Relaxed structures from a DFT study of the gas-phase reaction Hf(CH3O)3Cp + SiH3NHSiH3 → Hf(N(SiH3)2)(CH3O)3 + CpH; second reactant: a molecular model of an imide bridge, surface modeled: silicon nitride

They can include metastable forms and fragments. Learned potentials proposed many of the starting structures.

A free molecule (3 C, 15 H, 1 Hf, 1 N, 3 O and 2 Si atoms, singlet), relaxed in ωB97X-D3(BJ):
25
pbc="F F F"
Hf 0.335 -0.294 0.202
C -0.11 -3.347 -1.025
H -1.181 -3.474 -1.264
H 0.472 -3.526 -1.946
H 0.171 -4.116 -0.284
O 0.134 -2.067 -0.527
C 3.22 1.067 -0.707
H 3.066 1.987 -1.297
H 3.817 1.322 0.185
H 3.797 0.354 -1.321
O 1.99 0.518 -0.337
C -0.132 -0.27 3.49
H 0.086 -1.261 3.924
H 0.499 0.478 4.002
H -1.19 -0.029 3.696
O 0.115 -0.266 2.117
Si -0.603 2.349 -1.594
H 0.206 1.971 -2.786
H -1.821 3.065 -2.072
H 0.21 3.305 -0.793
N -1.053 0.976 -0.672
Si -2.649 0.467 -0.346
H -3.449 1.456 0.427
H -2.504 -0.767 0.492
H -3.425 0.105 -1.564

The reactants' complex (8 C, 21 H, 1 Hf, 1 N, 3 O and 2 Si atoms, singlet), relaxed in ωB97X-D3(BJ):
36
pbc="F F F"
Hf -0.226 0.145 0.302
C 0.045 -2.124 2.661
H 0.392 -3.12 2.328
H -1.018 -2.217 2.957
H 0.623 -1.851 3.562
O 0.213 -1.175 1.659
C 1.321 1.866 2.451
H 1.487 0.927 3.012
H 2.299 2.366 2.319
H 0.685 2.529 3.066
O 0.729 1.619 1.209
C 0.604 -2.53 -1.241
H -0.33 -2.901 -1.702
H 0.706 -2.967 -0.236
H 1.452 -2.862 -1.864
O 0.596 -1.126 -1.156
C -2.478 -0.514 -0.689
H -2.507 -1.322 -1.419
C -2.579 -0.647 0.715
H -2.703 -1.581 1.263
C -2.455 0.646 1.292
H -2.471 0.878 2.357
C -2.291 1.58 0.237
H -2.147 2.654 0.353
C -2.297 0.863 -0.985
H -2.189 1.286 -1.983
Si 0.66 -0.05 -2.839
H 0.682 0.942 -3.993
H 1.916 -0.792 -3.138
H -0.628 -0.727 -3.169
N 0.723 1.232 -1.546
H 0.273 2.078 -1.882
Si 2.373 1.647 -1.049
H 2.893 0.577 -0.168
H 3.227 1.688 -2.269
H 2.415 2.983 -0.418
